Relaxed structures from a DFT study of O on N's site next to Si on N's site in Si3N4 (P63/m)

They can include metastable forms and reference structures, such as a clean host or a free molecule. Learned potentials proposed many of the starting structures, and made any amorphous part.

A periodic cell (N94OSi73, charge -1, net moment 1 μB), relaxed in DD-r2SCAN (24.8% exact exchange):
168
Lattice="0 -13.1054 0 11.3496 -6.5527 0 -3.7832 6.5527 11.5686" pbc="T T T"
Si 3.544 -3.831 0.52
N 1.349 -6.39 0.554
N 8.566 -15.268 0.727
Si 5.365 -14.617 0.72
Si 9.974 -14.263 0.721
N 5.211 -12.907 0.742
N 1.348 -11.196 0.707
N 8.914 -11.152 0.732
Si -0.219 -10.472 0.71
N -0.025 -8.766 0.702
N 4.787 -8.721 0.717
N 7.545 -8.727 0.747
Si 1.564 -8.102 0.68
Si 9.129 -8.059 0.719
Si 6.168 -7.69 0.736
N 8.931 -6.348 0.705
N 5.082 -4.594 0.722
N 3.776 -2.152 0.652
N 0.951 -2.073 0.702
Si 2.389 -1.132 0.706
Si 7.348 -10.436 0.759
O 2.383 -4.133 1.552
Si 1.325 -5.336 1.935
N 10.315 -17.529 2.143
Si 3.987 -9.27 2.145
N 2.355 -8.761 2.066
Si 8.899 -5.408 2.15
N -0.069 -4.34 2.12
Si 0.182 -2.639 2.149
Si 7.758 -15.768 2.169
N 6.177 -15.084 2.167
N 2.399 -13.326 2.165
N 9.963 -13.316 2.171
Si 5.179 -11.99 2.193
Si 2.208 -11.609 2.152
Si 9.739 -11.598 2.178
N 3.806 -10.975 2.171
N 6.552 -10.944 2.197
N 9.952 -8.495 2.165
N 6.12 -6.738 2.181
Si 5.925 -5.012 2.198
N 7.531 -4.367 2.157
Si 2.477 -6.248 3.514
N 8.569 -15.268 3.611
Si 5.346 -14.664 3.627
Si 9.987 -14.274 3.609
N 5.217 -12.938 3.627
N 1.365 -11.181 3.597
N 8.923 -11.146 3.628
Si -0.221 -10.497 3.581
Si 7.352 -10.432 3.633
N -0.027 -8.797 3.594
N 4.774 -8.753 3.609
N 7.537 -8.723 3.623
Si 1.608 -8.247 3.586
Si 9.123 -8.058 3.607
Si 6.145 -7.694 3.623
N 8.932 -6.346 3.595
N 0.993 -2.162 3.598
N 3.766 -2.217 3.63
Si 2.41 -1.175 3.608
N 5.196 -4.513 3.68
Si 3.53 -3.956 3.819
Si 2.212 -11.611 5.045
N 3.807 -10.971 5.049
N -1.375 -6.761 5.046
Si 8.934 -5.41 5.037
N -1.38 -1.955 5.041
N -1.009 2.132 5.026
Si 5.184 -11.98 5.058
N 6.556 -10.938 5.07
Si 3.991 -9.265 5.071
N 2.371 -8.722 5.114
N 6.141 -6.748 5.075
Si -1.571 -5.041 5.062
Si 5.991 -5.022 5.102
N 7.581 -4.364 5.083
N -0.011 -4.35 5.103
Si 0.208 -2.65 5.059
Si 7.777 -2.657 5.064
N 6.199 -1.966 5.078
N 2.392 -0.222 5.054
Si 1.44 -5.311 5.188
N 2.714 -4.138 5.339
Si -0.19 -10.45 6.445
N 8.585 -15.258 6.503
N 5.232 -12.885 6.514
N 1.373 -11.176 6.489
N 8.934 -11.152 6.507
Si 7.361 -10.445 6.511
N 0.003 -8.742 6.485
N 4.797 -8.726 6.506
N 7.56 -8.737 6.506
Si 1.592 -8.069 6.504
Si 9.144 -8.071 6.486
Si -1.359 -7.699 6.497
Si 6.183 -7.701 6.512
N 8.954 -6.359 6.469
N 0.994 -2.117 6.512
Si 5.4 -1.485 6.53
Si 2.413 -1.136 6.516
N 1.423 -6.348 6.599
N 5.168 -4.564 6.561
N 3.824 -2.11 6.617
Si 3.617 -3.804 6.673
Si 5.166 -11.946 7.95
N 3.793 -10.918 7.94
N -1.394 -6.751 7.941
Si -1.571 -5.035 7.948
Si 0.21 -2.652 7.947
N -1.379 -1.978 7.927
Si -2.402 1.15 7.893
Si 2.214 1.512 7.936
N -1.008 2.163 7.866
N 6.557 -10.933 7.956
Si 3.99 -9.211 7.953
N 2.419 -8.515 7.964
N 6.156 -6.756 7.962
Si 1.397 -5.396 8.015
Si 5.996 -5.036 7.987
N 0.015 -4.362 7.974
N 7.581 -4.363 7.954
Si 7.79 -2.655 7.953
N 6.22 -1.948 7.972
N 2.385 -0.196 7.965
N 2.782 -4.363 8.066
N 0.009 -8.73 9.348
N -2.389 0.193 9.31
Si -0.187 2.669 9.279
Si 7.357 -10.444 9.398
N 4.794 -8.722 9.404
N 7.558 -8.737 9.395
Si 1.59 -8.058 9.4
Si -1.363 -7.696 9.384
Si 6.186 -7.702 9.405
N 1.412 -6.346 9.45
N -2.415 -4.591 9.39
N 5.166 -4.578 9.433
N 1.007 -2.152 9.396
N 3.783 -2.172 9.446
Si -2.207 -1.518 9.364
Si 5.363 -1.504 9.403
Si 2.404 -1.141 9.408
N 5.174 0.211 9.391
N 1.387 1.977 9.37
N -2.764 4.403 9.395
Si 3.586 -3.879 9.481
Si -2.399 1.149 10.734
N -0.997 2.154 10.661
Si 5.136 -11.955 10.834
N 6.539 -10.951 10.831
N 3.761 -10.92 10.848
Si 3.985 -9.214 10.847
N 2.41 -8.522 10.847
N -1.385 -6.751 10.823
N 6.152 -6.757 10.849
Si -1.585 -5.043 10.834
N 7.579 -4.355 10.828
Si 0.2 -2.66 10.835
Si 7.766 -2.64 10.836
N -1.38 -1.983 10.799
N 6.18 -1.96 10.845
Si 2.172 1.517 10.844
Si 1.374 -5.4 10.882
Si 5.995 -5.036 10.869
N -0.002 -4.368 10.858
N 2.76 -4.376 10.897
N 2.359 -0.196 10.854

A periodic cell (N94OSi73, charge -2), relaxed in DD-r2SCAN (24.8% exact exchange):
168
Lattice="0 -13.1054 0 11.3496 -6.5527 0 -3.7832 6.5527 11.5686" pbc="T T T"
N 1.256 -6.442 0.557
N 8.559 -15.277 0.72
Si 5.325 -14.64 0.731
Si 9.963 -14.273 0.711
N 5.203 -12.914 0.725
N 1.345 -11.199 0.705
N 8.869 -11.179 0.709
Si -0.225 -10.491 0.715
Si 7.324 -10.432 0.719
N -0.047 -8.79 0.705
N 4.781 -8.721 0.712
N 7.54 -8.73 0.726
Si 1.538 -8.128 0.675
Si 9.126 -8.067 0.719
Si 6.167 -7.693 0.731
N 8.941 -6.354 0.71
N 3.734 -2.175 0.729
N 0.877 -1.991 0.698
Si 2.367 -1.137 0.72
N 5.125 -4.614 0.758
Si 3.516 -3.896 0.909
O 1.962 -4.11 1.337
Si 1.167 -5.382 1.932
Si 3.981 -9.272 2.14
N 2.341 -8.791 2.054
Si 0.173 -2.671 2.139
N 10.334 -17.547 2.161
Si 7.762 -15.774 2.169
N 6.189 -15.072 2.17
N 2.381 -13.309 2.172
N 9.925 -13.333 2.167
Si 5.178 -11.982 2.172
Si 2.202 -11.602 2.157
Si 9.644 -11.623 2.18
N 3.802 -10.975 2.166
N 6.538 -10.923 2.171
N 9.937 -8.506 2.17
N 6.151 -6.758 2.183
Si 8.922 -5.421 2.162
Si 5.976 -5.031 2.201
N -0.196 -4.359 2.175
N 7.572 -4.374 2.16
Si 2.471 -6.275 3.42
Si 3.665 -3.873 3.514
N 8.573 -15.281 3.615
Si 5.386 -14.608 3.634
Si 9.978 -14.279 3.611
N 5.26 -12.892 3.624
N 1.368 -11.166 3.607
N 8.865 -11.185 3.646
Si -0.218 -10.495 3.602
Si 7.324 -10.431 3.63
N -0.035 -8.795 3.597
N 4.772 -8.752 3.603
N 7.538 -8.729 3.629
Si 1.595 -8.244 3.565
Si 9.126 -8.067 3.612
Si 6.151 -7.701 3.623
N 8.95 -6.351 3.615
N 1.009 -2.175 3.58
Si 2.419 -1.158 3.613
N 5.28 -4.523 3.681
N 3.819 -2.111 3.682
N -1.38 -6.766 5.048
Si 0.223 -2.662 5.043
N -1.372 -1.966 5.045
Si 5.179 -11.961 5.063
Si 2.201 -11.601 5.058
N 3.796 -10.963 5.052
N 6.536 -10.909 5.081
Si 3.986 -9.258 5.064
N 2.368 -8.708 5.096
N 6.155 -6.758 5.075
Si 8.956 -5.412 5.059
Si 1.486 -5.301 5.1
Si -1.567 -5.045 5.058
Si 6.019 -5.029 5.104
N 0.002 -4.361 5.086
N 7.607 -4.369 5.105
N 2.786 -4.14 5.121
Si 7.79 -2.663 5.073
N 6.23 -1.944 5.083
N 2.361 -0.207 5.062
N -0.993 2.137 5.057
N 8.596 -15.263 6.514
N 5.225 -12.883 6.512
N 1.374 -11.16 6.507
N 8.936 -11.156 6.506
Si -0.189 -10.44 6.495
Si 7.365 -10.441 6.514
N 0.009 -8.73 6.496
N 4.793 -8.722 6.502
N 7.568 -8.734 6.513
Si 1.597 -8.054 6.487
Si 9.154 -8.068 6.493
Si -1.356 -7.698 6.504
Si 6.186 -7.704 6.512
N 8.975 -6.356 6.494
N 1.454 -6.329 6.54
N 5.174 -4.564 6.538
Si 3.61 -3.814 6.533
N 1.005 -2.138 6.504
Si 5.398 -1.486 6.52
Si 2.413 -1.137 6.511
N 3.821 -2.115 6.587
N 3.796 -10.916 7.939
N -1.389 -6.755 7.949
Si 0.209 -2.658 7.942
N -1.376 -1.975 7.936
Si -2.391 1.158 7.928
Si 2.214 1.516 7.95
N -0.998 2.172 7.925
Si 5.166 -11.946 7.951
N 6.56 -10.934 7.958
Si 3.984 -9.209 7.95
N 2.416 -8.508 7.954
N 6.151 -6.757 7.958
Si 1.404 -5.395 7.968
Si -1.571 -5.04 7.951
Si 5.99 -5.033 7.973
N 0.012 -4.367 7.963
N 2.782 -4.354 7.97
N 7.578 -4.364 7.956
Si 7.789 -2.657 7.959
N 6.216 -1.948 7.966
N 2.378 -0.196 7.961
N -2.386 0.209 9.344
Si 7.357 -10.443 9.402
N 0.005 -8.739 9.376
N 4.785 -8.723 9.403
N 7.556 -8.734 9.396
Si 1.58 -8.065 9.397
Si -1.361 -7.707 9.396
Si 6.179 -7.701 9.403
N 1.416 -6.345 9.412
N -2.417 -4.596 9.392
N 5.152 -4.584 9.414
Si 3.572 -3.882 9.414
N 1.002 -2.156 9.392
N 3.77 -2.176 9.417
Si -2.209 -1.498 9.373
Si 5.35 -1.51 9.394
Si 2.397 -1.141 9.403
N 5.169 0.207 9.389
N 1.409 1.985 9.382
Si -0.182 2.646 9.388
N -2.773 4.406 9.402
Si 5.13 -11.96 10.837
N 6.538 -10.963 10.831
N 3.761 -10.925 10.85
Si 3.968 -9.219 10.847
N -1.377 -6.755 10.829
N 6.131 -6.76 10.844
Si -1.587 -5.052 10.835
N 2.741 -4.369 10.845
N 7.572 -4.351 10.834
Si 0.194 -2.664 10.831
Si 7.75 -2.634 10.841
N -1.387 -1.991 10.801
N 6.153 -1.977 10.834
Si -2.356 1.177 10.795
N -0.911 2.091 10.782
N 2.391 -8.526 10.851
Si 1.367 -5.41 10.855
Si 5.991 -5.037 10.857
N -0.007 -4.373 10.85
N 2.358 -0.202 10.85
Si 2.161 1.517 10.863

A periodic cell (N94OSi73), relaxed in r2SCAN:
168
Lattice="0 -13.173 0 11.4081 -6.5865 0 -3.8027 6.5865 11.6245" pbc="T T T"
N 1.439 -6.39 0.643
Si 3.624 -3.825 0.638
N 8.623 -15.346 0.731
Si 5.422 -14.673 0.724
Si 10.032 -14.333 0.722
N 5.251 -12.963 0.738
N 1.356 -11.244 0.715
N 8.985 -11.205 0.73
Si -0.215 -10.514 0.72
Si 7.4 -10.496 0.742
N -0.008 -8.793 0.713
N 4.821 -8.772 0.725
N 7.601 -8.779 0.741
Si 1.595 -8.145 0.705
Si 9.19 -8.104 0.722
Si 6.215 -7.743 0.734
N 8.992 -6.385 0.714
N 5.143 -4.618 0.729
N 1.023 -2.166 0.719
N 3.821 -2.142 0.687
Si 2.415 -1.131 0.715
N 2.376 -8.84 2.084
Si 1.35 -5.455 2.103
N 0.006 -4.373 2.138
O 2.757 -4.156 2.058
N 10.373 -17.619 2.162
Si 7.812 -15.852 2.179
N 6.227 -15.158 2.177
N 2.389 -13.383 2.176
N 10.04 -13.38 2.183
Si 5.218 -12.046 2.198
Si 2.216 -11.656 2.169
Si 9.825 -11.653 2.179
N 3.831 -11.04 2.188
N 6.6 -11.002 2.192
Si 4.024 -9.333 2.159
N 10.025 -8.548 2.176
N 6.166 -6.788 2.187
Si 8.96 -5.444 2.167
Si 5.991 -5.061 2.186
N 7.585 -4.395 2.174
Si 0.202 -2.65 2.171
N 8.613 -15.346 3.631
Si 5.395 -14.716 3.634
Si 10.033 -14.346 3.632
N 5.254 -12.996 3.641
N 1.368 -11.226 3.629
N 8.995 -11.198 3.631
Si -0.241 -10.568 3.625
Si 7.405 -10.494 3.639
N -0.046 -8.857 3.624
N 4.802 -8.804 3.631
N 7.589 -8.776 3.634
Si 1.6 -8.387 3.615
Si 9.183 -8.104 3.63
Si 6.188 -7.75 3.635
Si 2.519 -6.439 3.632
N 8.987 -6.384 3.622
N 5.156 -4.57 3.63
N 1.012 -2.174 3.624
N 3.794 -2.193 3.608
Si 2.414 -1.151 3.63
Si 3.56 -3.9 3.687
Si 5.217 -12.043 5.085
Si 2.217 -11.66 5.089
N 3.828 -11.036 5.082
N 6.6 -11 5.085
Si 4.018 -9.328 5.104
N -1.384 -6.798 5.075
N 6.162 -6.787 5.082
Si 8.958 -5.443 5.076
Si -1.582 -5.07 5.088
Si 5.985 -5.058 5.091
N -0.008 -4.379 5.117
N 7.584 -4.394 5.077
Si 0.212 -2.666 5.09
Si 7.808 -2.677 5.085
N -1.378 -1.963 5.075
N 6.222 -1.983 5.095
N 2.394 -0.213 5.084
N -1.035 2.141 5.084
N 2.373 -8.819 5.16
Si 1.424 -5.37 5.187
N 2.719 -4.156 5.189
N 8.622 -15.347 6.532
N 5.256 -12.956 6.547
N 1.358 -11.242 6.542
N 8.98 -11.209 6.537
Si -0.211 -10.509 6.523
Si 7.398 -10.498 6.54
N -0.008 -8.791 6.536
N 4.819 -8.772 6.54
N 7.599 -8.78 6.531
Si 1.592 -8.125 6.545
Si 9.192 -8.109 6.528
Si -1.377 -7.744 6.534
Si 6.213 -7.742 6.536
N 8.991 -6.387 6.525
N 5.158 -4.602 6.549
N 1.007 -2.143 6.546
Si 2.419 -1.137 6.55
N 1.438 -6.385 6.62
Si 3.602 -3.828 6.602
N 3.829 -2.13 6.603
Si 5.419 -1.497 6.556
Si 5.188 -12.008 7.992
N 3.799 -10.978 7.991
N 6.586 -10.986 7.993
Si 4.007 -9.262 7.996
N 2.425 -8.565 8.01
N -1.409 -6.789 7.984
N 6.183 -6.79 7.989
Si 1.397 -5.424 8.041
Si -1.586 -5.063 7.99
Si 6.005 -5.064 7.994
N 0.007 -4.387 8.008
N 2.783 -4.374 8.032
N 7.6 -4.389 7.982
Si 0.211 -2.668 7.992
Si 7.822 -2.674 7.99
N -1.38 -1.976 7.977
N 6.245 -1.965 8.005
N 2.394 -0.198 8.007
Si -2.428 1.157 7.965
Si 2.206 1.519 7.993
N -1.028 2.18 7.974
Si 7.394 -10.492 9.443
N 0.006 -8.773 9.431
N 4.823 -8.765 9.447
N 7.604 -8.775 9.439
Si -1.377 -7.736 9.434
Si 6.221 -7.74 9.442
N -2.43 -4.612 9.439
N 1.019 -2.169 9.445
Si -2.212 -1.519 9.425
Si 5.399 -1.511 9.449
N -2.387 0.208 9.406
N 5.211 0.211 9.441
N 1.366 1.972 9.445
Si -0.211 2.688 9.412
N -2.775 4.41 9.441
Si 1.599 -8.098 9.452
N 1.423 -6.375 9.485
N 5.18 -4.611 9.453
Si 3.598 -3.898 9.475
N 3.809 -2.184 9.474
Si 2.422 -1.151 9.453
Si -2.416 1.158 10.845
Si 5.175 -12.016 10.892
N 3.791 -10.978 10.903
N 6.577 -10.995 10.89
Si 4.016 -9.263 10.899
N 2.434 -8.562 10.901
N -1.407 -6.786 10.883
N 6.196 -6.791 10.898
Si 1.388 -5.42 10.923
Si -1.595 -5.065 10.89
Si 6.019 -5.066 10.899
N -0.001 -4.391 10.911
N 2.786 -4.398 10.92
N 7.611 -4.389 10.883
Si 0.208 -2.675 10.892
Si 7.819 -2.67 10.891
N -1.377 -1.98 10.867
N 6.235 -1.966 10.9
N 2.381 -0.203 10.909
Si 2.199 1.517 10.896
N -1.026 2.209 10.871

A periodic cell (N94OSi73, charge -1, net moment 1 μB), relaxed in r2SCAN:
168
Lattice="0 -13.173 0 11.4081 -6.5865 0 -3.8027 6.5865 11.6245" pbc="T T T"
Si 3.564 -3.851 0.524
N 1.358 -6.422 0.558
N 8.61 -15.345 0.73
Si 5.393 -14.692 0.724
Si 10.025 -14.337 0.724
N 5.238 -12.974 0.746
N 1.354 -11.254 0.71
N 8.96 -11.21 0.736
Si -0.22 -10.526 0.713
N -0.024 -8.811 0.705
N 4.811 -8.765 0.72
Si 1.573 -8.143 0.684
Si 9.176 -8.1 0.722
Si 6.2 -7.73 0.739
N 8.978 -6.381 0.708
N 5.108 -4.619 0.726
N 3.796 -2.163 0.657
N 0.956 -2.083 0.706
Si 2.401 -1.138 0.71
Si 7.385 -10.49 0.763
N 7.585 -8.772 0.75
O 2.399 -4.151 1.568
Si 1.333 -5.366 1.949
N 2.368 -8.803 2.077
N -0.069 -4.362 2.13
N 10.369 -17.62 2.154
Si 7.798 -15.849 2.18
N 6.209 -15.162 2.178
N 2.412 -13.394 2.176
N 10.015 -13.384 2.181
Si 5.206 -12.052 2.204
Si 2.219 -11.67 2.163
Si 9.79 -11.657 2.189
N 3.825 -11.031 2.182
N 6.586 -11.001 2.207
Si 4.007 -9.317 2.156
N 10.004 -8.539 2.176
N 6.151 -6.773 2.191
Si 8.946 -5.436 2.16
Si 5.957 -5.038 2.208
N 7.571 -4.389 2.168
Si 0.182 -2.653 2.16
Si 2.497 -6.274 3.532
N 8.613 -15.346 3.629
Si 5.372 -14.74 3.644
Si 10.039 -14.348 3.627
N 5.243 -13.006 3.645
N 1.371 -11.241 3.615
N 8.968 -11.204 3.645
Si -0.221 -10.55 3.599
N -0.027 -8.841 3.611
N 4.799 -8.796 3.626
N 7.576 -8.769 3.641
Si 1.615 -8.279 3.604
Si 9.171 -8.1 3.624
Si 6.177 -7.734 3.64
N 8.979 -6.379 3.612
N 0.998 -2.173 3.615
N 3.784 -2.231 3.648
Si 2.423 -1.182 3.626
Si 7.389 -10.487 3.65
N 5.222 -4.537 3.696
Si 3.544 -3.984 3.833
Si 5.21 -12.042 5.082
Si 2.223 -11.672 5.07
N 3.826 -11.026 5.073
N 6.589 -10.995 5.094
Si 4.011 -9.312 5.095
N 2.383 -8.765 5.138
N -1.382 -6.795 5.07
N 6.172 -6.783 5.099
Si 8.98 -5.438 5.061
Si -1.579 -5.067 5.087
Si 6.021 -5.049 5.126
N -0.011 -4.372 5.128
N 7.62 -4.386 5.107
Si 0.209 -2.664 5.083
Si 7.817 -2.671 5.089
N -1.386 -1.965 5.065
N 6.231 -1.977 5.103
N 2.404 -0.223 5.078
N -1.014 2.143 5.051
Si 1.447 -5.341 5.211
N 2.725 -4.159 5.364
N 8.629 -15.335 6.535
N 5.259 -12.952 6.545
N 1.379 -11.234 6.52
N 8.979 -11.211 6.538
Si -0.191 -10.504 6.477
Si 7.399 -10.5 6.543
N 0.003 -8.787 6.516
N 4.821 -8.77 6.538
N 7.599 -8.782 6.538
Si 1.6 -8.111 6.535
Si 9.191 -8.113 6.517
Si -1.366 -7.739 6.529
Si 6.215 -7.741 6.543
N 9.001 -6.392 6.5
N 0.999 -2.127 6.543
Si 2.425 -1.142 6.547
N 1.43 -6.382 6.631
N 5.193 -4.589 6.592
N 3.843 -2.121 6.648
Si 5.428 -1.492 6.561
Si 3.634 -3.824 6.704
Si -2.415 1.156 7.931
N -1.013 2.173 7.904
Si 5.193 -12.008 7.988
N 3.812 -10.974 7.978
N 6.591 -10.99 7.994
Si 4.01 -9.258 7.992
N 2.432 -8.559 8.003
N -1.401 -6.786 7.979
N 6.187 -6.791 8.001
Si -1.579 -5.061 7.987
Si 6.026 -5.062 8.025
N 0.014 -4.385 8.012
N 7.619 -4.385 7.992
Si 0.211 -2.665 7.985
Si 7.83 -2.668 7.991
N -1.385 -1.988 7.965
N 6.252 -1.958 8.01
N 2.397 -0.197 8.003
Si 2.225 1.52 7.975
Si 1.405 -5.424 8.054
N 2.796 -4.386 8.105
Si -0.189 2.682 9.325
Si 7.395 -10.498 9.443
N 0.009 -8.776 9.393
N 4.819 -8.767 9.45
N 7.598 -8.782 9.44
Si 1.598 -8.1 9.446
Si -1.371 -7.736 9.429
N -2.428 -4.615 9.436
N 1.012 -2.162 9.442
Si -2.218 -1.526 9.409
Si 5.391 -1.512 9.448
N -2.4 0.194 9.355
N 5.201 0.212 9.436
N 1.393 1.986 9.415
N -2.778 4.426 9.441
Si 6.218 -7.741 9.451
N 1.42 -6.379 9.496
N 5.191 -4.602 9.478
Si 3.604 -3.9 9.526
N 3.802 -2.184 9.492
Si 2.417 -1.147 9.453
N -1.003 2.166 10.715
Si -2.412 1.155 10.786
Si 5.162 -12.016 10.887
N 3.78 -10.976 10.9
N 6.573 -11.008 10.884
Si 4.005 -9.262 10.9
N 2.423 -8.566 10.9
N -1.393 -6.786 10.875
N 6.183 -6.791 10.902
Si 1.381 -5.428 10.935
Si -1.593 -5.069 10.886
Si 6.026 -5.062 10.921
N -0.002 -4.391 10.91
N 2.774 -4.399 10.95
N 7.618 -4.378 10.88
Si 0.201 -2.673 10.887
Si 7.806 -2.653 10.888
N -1.387 -1.993 10.852
N 6.212 -1.97 10.897
N 2.371 -0.197 10.906
Si 2.183 1.524 10.896

A periodic cell (N94OSi73, charge -2), relaxed in r2SCAN:
168
Lattice="0 -13.173 0 11.4081 -6.5865 0 -3.8027 6.5865 11.6245" pbc="T T T"
N 1.266 -6.473 0.56
N 8.604 -15.355 0.724
Si 5.354 -14.716 0.735
Si 10.014 -14.346 0.715
N 5.23 -12.981 0.729
N 1.352 -11.256 0.708
N 8.914 -11.237 0.713
Si -0.226 -10.544 0.718
Si 7.362 -10.486 0.724
N -0.046 -8.835 0.708
N 4.805 -8.765 0.716
N 7.578 -8.775 0.73
Si 1.547 -8.168 0.679
Si 9.173 -8.108 0.723
Si 6.198 -7.733 0.734
N 8.988 -6.387 0.713
N 3.754 -2.186 0.731
N 0.881 -1.999 0.702
Si 2.38 -1.143 0.723
N 5.154 -4.638 0.76
Si 3.536 -3.916 0.908
O 1.973 -4.127 1.346
Si 1.175 -5.411 1.944
N 2.354 -8.832 2.066
Si 0.174 -2.684 2.15
N 10.388 -17.637 2.171
Si 7.802 -15.854 2.179
N 6.221 -15.151 2.181
N 2.394 -13.378 2.183
N 9.976 -13.401 2.177
Si 5.204 -12.045 2.184
Si 2.213 -11.663 2.168
Si 9.694 -11.683 2.19
N 3.821 -11.031 2.177
N 6.571 -10.98 2.183
Si 4 -9.319 2.15
N 9.988 -8.549 2.18
N 6.182 -6.792 2.193
Si 8.97 -5.448 2.172
Si 6.008 -5.057 2.211
N -0.196 -4.381 2.186
N 7.612 -4.396 2.171
Si 2.493 -6.295 3.436
Si 3.677 -3.907 3.532
N 8.617 -15.358 3.633
Si 10.03 -14.352 3.629
N 5.284 -12.962 3.642
N 1.374 -11.225 3.624
Si -0.217 -10.547 3.619
Si 7.362 -10.485 3.648
N -0.033 -8.838 3.615
N 4.796 -8.795 3.62
N 7.576 -8.774 3.647
Si 1.604 -8.272 3.583
Si 9.173 -8.109 3.629
Si 6.183 -7.74 3.64
N 8.997 -6.384 3.631
N 1.012 -2.185 3.598
Si 2.432 -1.167 3.63
Si 5.409 -14.687 3.652
N 8.909 -11.244 3.663
N 5.306 -4.547 3.698
N 3.835 -2.13 3.697
Si 5.204 -12.024 5.087
Si 2.212 -11.662 5.082
N 3.815 -11.018 5.076
N 6.568 -10.966 5.106
Si 4.005 -9.305 5.089
N 2.381 -8.749 5.12
N -1.387 -6.8 5.073
N 6.185 -6.792 5.1
Si 9.003 -5.439 5.083
Si 1.492 -5.331 5.125
Si -1.577 -5.071 5.083
Si 6.05 -5.055 5.128
N 0.001 -4.383 5.111
N 7.647 -4.391 5.129
Si 0.223 -2.676 5.068
Si 7.83 -2.676 5.097
N -1.379 -1.976 5.07
N 6.261 -1.955 5.107
N 2.374 -0.209 5.085
N -0.998 2.148 5.081
N 2.796 -4.162 5.153
N 8.64 -15.34 6.546
N 5.252 -12.95 6.543
N 1.381 -11.219 6.538
N 8.98 -11.215 6.538
Si -0.19 -10.495 6.525
Si 7.402 -10.495 6.545
N 0.009 -8.776 6.527
N 4.817 -8.766 6.534
N 7.606 -8.779 6.544
Si 1.605 -8.096 6.519
Si 9.201 -8.11 6.525
Si -1.363 -7.738 6.536
Si 6.217 -7.744 6.543
N 9.021 -6.389 6.524
N 1.009 -2.147 6.536
Si 2.426 -1.144 6.542
N 1.46 -6.363 6.573
N 5.2 -4.589 6.569
Si 3.628 -3.834 6.568
N 3.841 -2.126 6.62
Si 5.425 -1.494 6.552
Si 5.193 -12.007 7.989
N 3.816 -10.973 7.977
N 6.593 -10.991 7.996
Si 4.005 -9.256 7.989
N 2.428 -8.552 7.993
N -1.396 -6.789 7.988
N 6.183 -6.791 7.996
Si 1.411 -5.423 8.007
Si -1.58 -5.067 7.989
Si 6.021 -5.059 8.012
N 0.012 -4.39 8.002
N 2.796 -4.378 8.011
N 7.617 -4.386 7.995
Si 0.21 -2.671 7.98
Si 7.829 -2.67 7.997
N -1.383 -1.985 7.974
N 6.249 -1.958 8.004
N 2.39 -0.197 7.999
Si -2.403 1.163 7.965
Si 2.225 1.524 7.987
N -1.003 2.182 7.962
Si 7.396 -10.497 9.447
N 0.005 -8.785 9.422
N 4.81 -8.767 9.448
N 7.595 -8.779 9.442
Si 1.588 -8.107 9.442
Si -1.368 -7.747 9.441
Si 6.211 -7.741 9.449
N -2.431 -4.621 9.437
N 1.007 -2.166 9.437
Si -2.22 -1.506 9.418
Si 5.378 -1.518 9.439
Si 2.409 -1.148 9.448
N -2.398 0.209 9.388
N 5.197 0.208 9.435
N 1.416 1.994 9.427
Si -0.183 2.658 9.432
N -2.787 4.429 9.447
N 1.424 -6.378 9.459
N 5.178 -4.609 9.46
Si 3.59 -3.903 9.461
N 3.79 -2.187 9.463
Si -2.368 1.183 10.845
N -0.916 2.101 10.833
Si 5.158 -12.021 10.89
N 3.781 -10.981 10.901
N 6.573 -11.02 10.884
Si 3.99 -9.266 10.9
N 2.405 -8.57 10.904
N -1.384 -6.79 10.881
N 6.163 -6.794 10.896
Si 1.374 -5.438 10.908
Si -1.595 -5.078 10.888
Si 6.021 -5.062 10.909
N -0.007 -4.395 10.903
N 2.755 -4.392 10.899
N 7.611 -4.373 10.886
Si 0.195 -2.678 10.883
Si 7.79 -2.647 10.893
N -1.394 -2 10.853
N 6.185 -1.987 10.887
N 2.37 -0.203 10.902
Si 2.175 1.524 10.914
